Relaxed point defects in LaY2Co (Pnma)

Each is one defect in a periodic cell, named by the atoms that it adds and removes. Nearby atoms may have rearranged, and its site needn't be the most stable one. Unless it was free, the lattice is the bulk crystal's, which may come from another functional.

One interstitial H atom (Co4HLa4Y8, net moment 0.3 μB), relaxed in r2SCAN with the lattice free:
17
Lattice="0.0062 -0.0534 6.5141 6.9639 -0.0359 0.0072 -0.0489 9.7488 -0.0796" pbc="T T T"
Co 4.38 7.123 0.252
La 0.523 2.43 0.85
Y 2.332 8.98 0.997
Y 2.33 5.459 1.083
Y 5.802 9.038 2.046
Y 5.84 5.52 2.071
La 4.011 2.404 2.394
Co 0.867 7.364 2.929
Co 6.055 2.23 3.487
La 2.92 7.272 4.021
Y 1.156 0.639 4.401
Y 1.092 4.15 4.374
Y 4.549 0.597 5.349
H 2.609 9.208 5.339
Y 4.605 4.135 5.359
La 6.382 7.208 5.607
Co 2.579 2.611 6.278
